Relaxed structures from a DFT study of the reaction O-H* + HfCl4 → O-HfCl3* + HCl (first ligand exchange) on hydroxylated monoclinic HfO2(001), with 7.6 bridging OH per nm²

They can include metastable forms and reference structures, such as a clean host or a free molecule. Learned potentials proposed many of the starting structures, and made any amorphous part.

A slab (Cl3H15Hf33O72), relaxed in r2SCAN+rVV10 with the first 36 atoms held:
123
Lattice="10.179 0 0 0 10.3684 0 0 0 27.5" pbc="T T F"
H 3.292 1.962 6
H 8.381 1.962 6.001
H 3.289 7.146 6
H 8.379 7.145 6
O 3.831 1.323 6.473
O 8.92 1.324 6.473
O 3.829 6.508 6.472
O 8.919 6.507 6.472
H 0.565 0.193 6.641
H 5.654 0.192 6.641
H 0.564 5.377 6.64
H 5.653 5.374 6.643
O 4.339 3.886 6.775
O 9.429 3.885 6.775
O 4.34 9.07 6.774
O 9.429 9.07 6.774
O 1.188 0.791 7.1
O 6.277 0.791 7.099
O 1.187 5.975 7.099
O 6.276 5.973 7.1
Hf 2.993 4.966 7.691
Hf 8.083 4.966 7.691
Hf 2.994 10.15 7.691
Hf 8.083 10.15 7.691
Hf 5.069 2.406 7.925
Hf 10.158 2.406 7.924
Hf 5.069 7.59 7.924
Hf 10.158 7.59 7.924
O 1.733 3.438 8.218
O 6.823 3.437 8.218
O 1.733 8.621 8.218
O 6.823 8.621 8.218
O 3.591 1.225 9.029
O 8.681 1.225 9.029
O 3.592 6.409 9.028
O 8.681 6.409 9.028
O 4.034 3.886 9.315
O 9.123 3.887 9.32
O 4.035 9.069 9.308
O 9.123 9.071 9.309
O 0.815 1.646 9.832
O 5.907 1.64 9.83
O 0.813 6.828 9.839
O 5.908 6.822 9.828
Hf 2.459 2.776 10.205
Hf 7.552 2.77 10.205
Hf 2.463 7.956 10.201
Hf 7.551 7.954 10.199
Hf 4.698 0.217 10.651
Hf 9.79 0.22 10.65
Hf 4.701 5.402 10.652
Hf 9.795 5.399 10.665
O 1.298 9.445 10.94
O 6.379 9.434 10.949
O 1.301 4.261 10.957
O 6.389 4.256 10.952
O 3.128 1.331 11.597
O 8.221 1.328 11.593
O 3.135 6.511 11.594
O 8.22 6.515 11.605
O 3.625 3.844 11.888
O 8.712 3.843 11.9
O 3.621 9.024 11.87
O 8.708 9.031 11.867
O 0.366 0.907 12.526
O 5.452 0.909 12.519
O 0.361 6.084 12.546
O 5.466 6.095 12.52
Hf 7.139 4.941 12.826
Hf 2.069 4.954 12.846
Hf 2.056 10.131 12.816
Hf 7.144 10.143 12.814
Hf 4.275 2.393 13.268
Hf 9.394 2.393 13.285
Hf 4.28 7.572 13.266
Hf 9.367 7.592 13.255
O 0.877 3.509 13.635
O 5.961 3.488 13.616
O 0.851 8.69 13.607
O 5.942 8.706 13.648
O 2.71 1.284 14.171
O 7.811 1.272 14.16
O 2.731 6.475 14.166
O 7.791 6.459 14.192
O 3.166 9.135 14.423
O 8.25 9.129 14.427
O 8.271 3.933 14.489
O 3.199 3.961 14.475
O 5.011 1.697 15.229
O 5.015 6.922 15.232
O 10.051 6.953 15.241
O 10.108 1.747 15.259
Hf 6.699 2.755 15.538
Hf 1.67 7.932 15.527
Hf 6.746 7.949 15.508
Hf 1.71 2.75 15.559
Hf 8.899 5.393 15.748
Hf 3.739 0.185 15.799
Hf 8.845 0.22 15.782
Hf 3.779 5.396 15.887
O 0.474 4.393 16.309
O 5.619 4.351 16.33
O 0.479 9.58 16.325
O 5.573 9.561 16.336
O 2.221 6.384 16.634
O 2.381 1.247 16.714
O 7.552 1.352 16.715
H 1.113 5.063 16.679
O 7.454 6.38 16.769
H 1.107 10.191 16.766
O 8.007 8.974 16.931
H 6.179 10.117 16.859
O 2.928 3.805 17.005
O 2.933 8.958 16.95
O 8.041 3.89 17.122
H 3.427 8.375 17.537
H 8.534 3.193 17.573
H 3.389 3.275 17.664
H 8.369 8.498 17.682
Hf 6.515 5.034 18.093
Cl 4.612 6.501 18.397
Cl 5.616 3.058 19.139
Cl 8.01 5.711 19.822

A slab (Cl3H15Hf33O72), relaxed in r2SCAN+rVV10 with the first 36 atoms held:
123
Lattice="10.179 0 0 0 10.3684 0 0 0 27.5" pbc="T T F"
H 3.292 1.962 6
H 8.381 1.962 6.001
H 3.289 7.146 6
H 8.379 7.145 6
O 3.831 1.323 6.473
O 8.92 1.323 6.473
O 3.829 6.508 6.472
O 8.919 6.507 6.472
H 0.565 0.193 6.641
H 5.654 0.192 6.641
H 0.564 5.377 6.64
H 5.653 5.374 6.643
O 4.339 3.886 6.775
O 9.429 3.885 6.775
O 4.34 9.069 6.774
O 9.429 9.069 6.774
O 1.188 0.791 7.1
O 6.277 0.791 7.099
O 1.187 5.975 7.099
O 6.276 5.973 7.1
Hf 2.993 4.966 7.691
Hf 8.083 4.966 7.691
Hf 2.994 10.15 7.691
Hf 8.083 10.15 7.691
Hf 5.069 2.405 7.925
Hf 10.159 2.406 7.924
Hf 5.069 7.59 7.924
Hf 10.158 7.59 7.924
O 1.733 3.438 8.218
O 6.823 3.437 8.218
O 1.733 8.621 8.218
O 6.823 8.621 8.218
O 3.591 1.225 9.029
O 8.681 1.225 9.029
O 3.591 6.409 9.028
O 8.681 6.409 9.028
O 4.032 3.885 9.309
O 9.123 3.888 9.311
O 4.038 9.073 9.308
O 9.122 9.071 9.316
O 0.815 1.641 9.832
O 5.905 1.646 9.838
O 0.818 6.822 9.83
O 5.903 6.83 9.834
Hf 2.461 2.771 10.201
Hf 7.555 2.773 10.204
Hf 2.466 7.952 10.196
Hf 7.549 7.959 10.208
Hf 4.709 0.215 10.658
Hf 9.785 0.219 10.656
Hf 4.702 5.396 10.651
Hf 9.782 5.407 10.655
O 6.39 4.256 10.944
O 1.297 9.443 10.934
O 6.399 9.454 10.95
O 1.284 4.249 10.953
O 3.129 1.327 11.605
O 8.216 1.329 11.611
O 3.13 6.505 11.591
O 8.216 6.515 11.597
O 3.609 3.84 11.869
O 8.711 3.837 11.874
O 3.627 9.018 11.858
O 8.72 9.032 11.892
O 0.367 0.907 12.526
O 0.358 6.099 12.527
O 5.459 6.081 12.515
O 5.442 0.895 12.551
Hf 2.044 4.955 12.808
Hf 7.156 4.958 12.816
Hf 2.058 10.119 12.795
Hf 7.157 10.139 12.846
Hf 4.266 2.393 13.272
Hf 9.357 2.385 13.279
Hf 4.314 7.577 13.252
Hf 9.39 7.605 13.292
O 5.908 3.536 13.62
O 0.906 8.669 13.613
O 5.982 8.666 13.593
O 0.834 3.522 13.654
O 2.658 1.254 14.204
O 7.771 1.319 14.203
O 2.728 6.467 14.158
O 7.821 6.483 14.172
O 3.14 3.945 14.42
O 8.24 3.969 14.422
O 3.222 9.111 14.417
O 8.264 9.182 14.475
O 10.084 1.718 15.24
O 4.914 1.793 15.244
O 5.019 6.926 15.229
O 10.123 6.912 15.257
Hf 1.646 2.782 15.522
Hf 6.692 2.805 15.536
Hf 1.736 7.85 15.539
Hf 6.793 7.928 15.539
H 0.864 10.358 15.574
Hf 3.775 0.153 15.753
Hf 3.797 5.367 15.768
Hf 8.852 5.383 15.8
Hf 8.698 0.303 15.925
O 0.485 9.644 16.116
O 5.568 9.589 16.24
O 0.508 4.396 16.349
O 5.604 4.451 16.376
O 7.176 1.266 16.698
H 1.146 5.038 16.738
O 2.429 6.384 16.697
O 7.468 6.429 16.706
H 6.156 10.274 16.66
O 2.303 1.201 16.784
H 6.25 5.098 16.75
O 3.003 3.715 16.875
O 8.065 3.764 16.917
O 7.996 9.008 16.981
O 2.847 9.074 16.961
H 8.462 3.225 17.607
H 8.472 8.516 17.663
H 3.129 3.427 17.781
Hf 1.591 10.111 18.077
Cl 9.703 1.144 18.336
Cl 0.396 8.073 18.688
Cl 2.864 0.363 19.948
